Relaxed crystal structures

HgAsP (I212121), relaxed in r2SCAN:
{"group": "I2_12_12_1", "cell": {"a": 7.622, "b": 8.151, "c": 4.671}, "sites": [["Hg", "4c", 0, 0.25, 0.8621], ["As", "4a", 0.0591, 0, 0.25], ["P", "4b", 0.25, 0.8298, 0]]}

HgP2 (Pna21), relaxed in r2SCAN:
{"group": "Pna2_1", "cell": {"a": 9.838, "b": 5.449, "c": 5.155}, "sites": [["Hg", "4a", 0.1586, 0.1105, 0.2606], ["P", "4a", 0.1193, 0.4367, 0.6102], ["P", "4a", 0.9916, 0.2709, 0.9159]]}

HgAsP (Pna21), relaxed in r2SCAN:
{"group": "Pna2_1", "cell": {"a": 10.024, "b": 5.655, "c": 5.311}, "sites": [["Hg", "4a", 0.1729, 0.1435, 0.265], ["P", "4a", 0.1223, 0.441, 0.6075], ["As", "4a", 0.991, 0.2557, 0.9143]]}

HgAsP (P41212), relaxed in r2SCAN:
{"group": "P4_12_12", "cell": {"a": 5.466, "c": 20.059}, "sites": [["Hg", "8b", 0.3805, 0.8793, 0.9617], ["P", "8b", 0.7078, 0.1916, 0.9354], ["As", "8b", 1.0212, 0.002, 0.874]]}

Hg2As3P (P21), relaxed in r2SCAN:
{"group": "P2_1", "cell": {"a": 5.731, "b": 5.418, "c": 10.169, "beta": 90.16}, "sites": [["Hg", "2a", 0.146, 0.265, 0.1632], ["Hg", "2a", 0.3763, 0.2336, 0.6677], ["P", "2a", 0.4388, 0.6049, 0.1197], ["As", "2a", 0.2611, 0.9119, 0.99], ["As", "2a", 0.0684, 0.5953, 0.6305], ["As", "2a", 0.2488, 0.9073, 0.4889]]}

Hg2SbAs2P (P21), relaxed in r2SCAN:
{"group": "P2_1", "cell": {"a": 5.965, "b": 5.523, "c": 10.318, "beta": 90.05}, "sites": [["Hg", "2a", 0.1573, 0.265, 0.157], ["Hg", "2a", 0.3625, 0.2325, 0.6814], ["P", "2a", 0.4381, 0.605, 0.1156], ["As", "2a", 0.2685, 0.9108, 0.9875], ["As", "2a", 0.0688, 0.5907, 0.6454], ["Sb", "2a", 0.2589, 0.904, 0.4871]]}

Hg2As3P (Pc), relaxed in r2SCAN:
{"group": "Pc", "cell": {"a": 5.423, "b": 5.728, "c": 10.16, "beta": 90.17}, "sites": [["Hg", "2a", 0.262, 0.9008, 0.168], ["Hg", "2a", 0.734, 0.6313, 0.8379], ["P", "2a", 0.603, 0.1906, 0.1237], ["As", "2a", 0.0963, 0.3212, 0.8731], ["As", "2a", 0.905, 0.0089, 0.995], ["As", "2a", 0.4125, 0.4957, 0.0166]]}

Hg2As3P (P212121), relaxed in r2SCAN:
{"group": "P2_12_12_1", "cell": {"a": 5.495, "b": 5.597, "c": 20.418}, "sites": [["Hg", "4a", 0.6316, 0.8851, 0.0814], ["Hg", "4a", 0.1052, 0.3565, 0.1661], ["P", "4a", 0.961, 0.1896, 0.0594], ["As", "4a", 0.2718, 0.0077, 0.9973], ["As", "4a", 0.4349, 0.698, 0.1854], ["As", "4a", 0.2468, 0.0172, 0.2507]]}

Hg2As3P (P21), relaxed in r2SCAN:
{"group": "P2_1", "cell": {"a": 5.703, "b": 5.413, "c": 20.489, "beta": 90.31}, "sites": [["Hg", "2a", 0.1251, 0.26, 0.0716], ["Hg", "2a", 0.3693, 0.2317, 0.3254], ["Hg", "2a", 0.6208, 0.7281, 0.1612], ["Hg", "2a", 0.1285, 0.2323, 0.5819], ["P", "2a", 0.4337, 0.602, 0.0551], ["P", "2a", 0.2804, 0.9097, 0.9951], ["As", "2a", 0.0623, 0.5912, 0.309], ["As", "2a", 0.2442, 0.8995, 0.2381], ["As", "2a", 0.9286, 0.0913, 0.1781], ["As", "2a", 0.746, 0.3993, 0.2492], ["As", "2a", 0.4359, 0.5909, 0.5654], ["As", "2a", 0.251, 0.8996, 0.4947]]}

Hg2As3P (Pm), relaxed in r2SCAN:
{"group": "Pm", "cell": {"a": 11.143, "b": 3.489, "c": 4.476, "beta": 112.86}, "sites": [["Hg", "1a", 0, 0, 0], ["Hg", "1b", 0.5092, 0.5, 0.0352], ["As", "1a", 0.1958, 0, 0.8237], ["As", "1b", 0.3132, 0.5, 0.2063], ["As", "1a", 0.8084, 0, 0.1931], ["P", "1b", 0.6926, 0.5, 0.8491]]}

Hg2As3P (Cm), relaxed in r2SCAN:
{"group": "Cm", "cell": {"a": 8.481, "b": 3.524, "c": 11.336, "beta": 119.19}, "sites": [["Hg", "2a", 0, 0, 0], ["Hg", "2a", 0.5132, 0, 0.5094], ["As", "2a", 0.9023, 0, 0.1845], ["As", "2a", 0.6075, 0, 0.3243], ["As", "2a", 0.1012, 0, 0.8172], ["P", "2a", 0.4148, 0, 0.6837]]}

Hg2As3P (C2), relaxed in r2SCAN:
{"group": "C2", "cell": {"a": 8.503, "b": 8.456, "c": 4.789, "beta": 117.83}, "sites": [["Hg", "4c", 0.2046, 0, 0.3673], ["As", "2a", 0, 0.5054, 0], ["As", "4c", 0.1972, 0.6953, 0.9335], ["P", "2b", 0, 0.8417, 0.5]]}
